Relaxed point defects in PZnCuS4 (I-4)

Each is one defect in a periodic cell, named by the atoms that it adds and removes. Nearby atoms may have rearranged, and its site needn't be the most stable one. Unless it was free, the lattice is the bulk crystal's, which may come from another functional.

P in place of one Cu atom (Cu7P9S32Zn8, charge +4), loosely relaxed in r2SCAN:
56
Lattice="-10.9496 0 0 0 -10.9496 0 -5.4748 -5.4748 9.2977" pbc="T T T"
P -5.678 -10.971 0.1
P -5.285 -5.476 0.105
S -4.248 -9.875 1.047
S -9.694 -9.758 1.021
S -1.251 -6.661 1.033
S -9.649 -4.184 1.017
S -1.309 -1.278 1.018
S -6.711 -6.579 1.061
S -4.114 -4.185 1.121
S -6.852 -1.295 1.122
Zn -10.948 -8.214 2.209
Cu -2.72 -11.027 2.303
Zn -5.46 -8.215 2.314
Cu -2.657 -5.453 2.341
Cu -8.234 -5.39 2.297
Zn -10.959 -2.742 2.324
Cu -8.293 -10.958 2.357
Zn -5.468 -2.74 2.44
S -12.389 -9.58 3.531
S -9.496 -6.846 3.528
S -9.496 -12.383 3.618
S -3.927 -12.426 3.621
S -7.106 -9.439 3.589
S -3.82 -6.987 3.59
S -12.409 -4.041 3.64
S -7.02 -3.992 3.627
P -8.206 -8.014 4.535
P -8.248 -13.639 4.648
P -2.722 -8.41 4.556
P -13.658 -2.77 4.657
S -12.389 -12.492 5.731
S -6.927 -12.426 5.679
S -4.046 -9.475 5.657
S -6.891 -6.985 5.674
S -4.046 -3.97 5.679
S -9.502 -3.93 5.722
S -9.606 -9.379 5.822
S -12.328 -7.104 5.854
Zn -7.95 -5.264 6.714
Zn -13.832 -11.086 6.799
Cu -5.463 -8.243 6.939
Cu -10.939 -13.683 7.006
Cu -5.485 -13.674 6.966
P -10.949 -8.243 6.958
Zn -8.069 -11.12 7.156
Zn -13.894 -5.233 7.211
S -12.077 -9.594 8.145
S -9.831 -6.893 8.075
S -6.673 -9.659 8.222
S -15.24 -6.766 8.213
S -12.182 -15.119 8.268
S -6.725 -15.115 8.276
S -9.693 -12.265 8.296
S -15.173 -12.231 8.254
P -16.383 -10.92 9.29
P -5.521 -5.507 9.291

P in place of one Zn atom (Cu8P9S32Zn7, charge +3), relaxed in r2SCAN:
56
Lattice="-10.9496 0 0 0 -10.9496 0 -5.4748 -5.4748 9.2977" pbc="T T T"
P -5.512 -10.929 0.02
P -5.451 -5.491 0.021
S -9.641 -4.225 1.036
S -1.308 -1.242 1.041
S -4.227 -9.705 1.073
S -6.735 -6.709 1.08
S -4.181 -4.258 1.076
S -6.789 -1.207 1.074
S -9.771 -9.627 1.212
S -1.17 -6.758 1.203
Cu -2.742 -10.958 2.276
P -10.934 -8.211 2.315
Zn -5.475 -8.208 2.323
Cu -8.246 -5.495 2.301
Cu -2.729 -5.476 2.343
Zn -10.944 -2.736 2.323
Zn -5.48 -2.736 2.33
Cu -8.219 -10.937 2.353
S -12.369 -9.37 3.407
S -9.52 -7.041 3.46
S -9.454 -12.429 3.576
S -3.952 -12.378 3.581
S -6.964 -9.52 3.615
S -3.978 -6.894 3.599
S -12.445 -3.986 3.572
S -7.012 -4.043 3.574
P -13.669 -13.654 4.627
P -8.237 -2.77 4.63
P -8.203 -8.357 4.71
P -13.697 -8.059 4.702
S -6.96 -12.491 5.678
S -12.385 -12.443 5.687
S -9.536 -9.479 5.74
S -3.916 -9.41 5.68
S -7.038 -7.008 5.705
S -12.364 -6.944 5.739
S -9.538 -3.976 5.68
S -4 -3.939 5.665
Cu -5.471 -13.69 6.92
Cu -10.954 -13.681 6.975
Zn -13.603 -10.965 6.983
Zn -8.239 -11.043 6.959
Cu -10.949 -8.215 7.022
Cu -5.47 -8.208 6.966
Zn -8.322 -5.451 6.982
Zn -13.669 -5.384 6.958
S -6.745 -15.104 8.197
S -15.164 -12.265 8.205
S -6.678 -9.766 8.235
S -15.222 -6.659 8.25
S -12.192 -15.114 8.259
S -9.711 -12.258 8.271
S -12.155 -9.689 8.272
S -9.753 -6.735 8.28
P -16.288 -10.935 9.24
P -5.627 -5.491 9.225

P in place of one Zn atom (Cu8P9S32Zn7, charge +2, atomic moments summing to 0.8 μB), loosely relaxed in r2SCAN:
56
Lattice="-10.9496 0 0 0 -10.9496 0 -5.4748 -5.4748 9.2977" pbc="T T T"
P -5.463 -5.475 0
S -4.228 -9.707 1.046
S -1.291 -1.254 1.042
S -9.729 -9.743 1.077
S -6.737 -6.698 1.057
S -9.666 -4.254 1.072
S -4.192 -4.249 1.063
S -6.765 -1.208 1.07
S -1.24 -6.733 1.162
Cu -2.767 -10.974 2.273
Cu -8.239 -10.943 2.31
Zn -5.485 -8.21 2.307
Cu -8.185 -5.473 2.333
Cu -2.744 -5.468 2.34
Zn -10.947 -2.734 2.334
Zn -5.472 -2.73 2.32
P -10.934 -8.195 2.362
S -12.504 -9.431 3.461
S -9.441 -12.424 3.583
S -3.957 -12.399 3.582
S -7.01 -9.466 3.574
S -3.999 -6.914 3.591
S -12.451 -3.996 3.587
S -6.977 -4.009 3.593
S -9.401 -6.836 3.65
P -13.68 -13.671 4.64
P -8.215 -2.744 4.644
P -8.194 -8.236 4.691
P -2.775 -8.134 4.664
S -12.402 -12.453 5.697
S -6.944 -12.464 5.696
S -9.507 -9.425 5.706
S -3.964 -9.443 5.689
S -12.402 -6.981 5.699
S -9.497 -3.953 5.706
S -4.006 -3.947 5.688
S -6.954 -6.999 5.755
Cu -5.475 -13.689 6.945
Zn -8.246 -10.993 6.937
Zn -13.678 -5.44 6.949
Cu -10.957 -13.685 6.972
Zn -13.633 -10.967 6.991
Cu -5.467 -8.251 6.986
Cu -10.958 -8.211 6.985
Zn -8.266 -5.459 6.987
S -12.192 -15.139 8.231
S -6.709 -15.144 8.212
S -15.181 -12.258 8.236
S -9.722 -12.23 8.243
S -12.164 -9.672 8.25
S -15.202 -6.737 8.226
S -9.751 -6.741 8.247
S -6.695 -9.755 8.251
P -5.548 -5.517 9.24
P -10.976 -16.412 9.292
P -16.343 -10.955 9.279
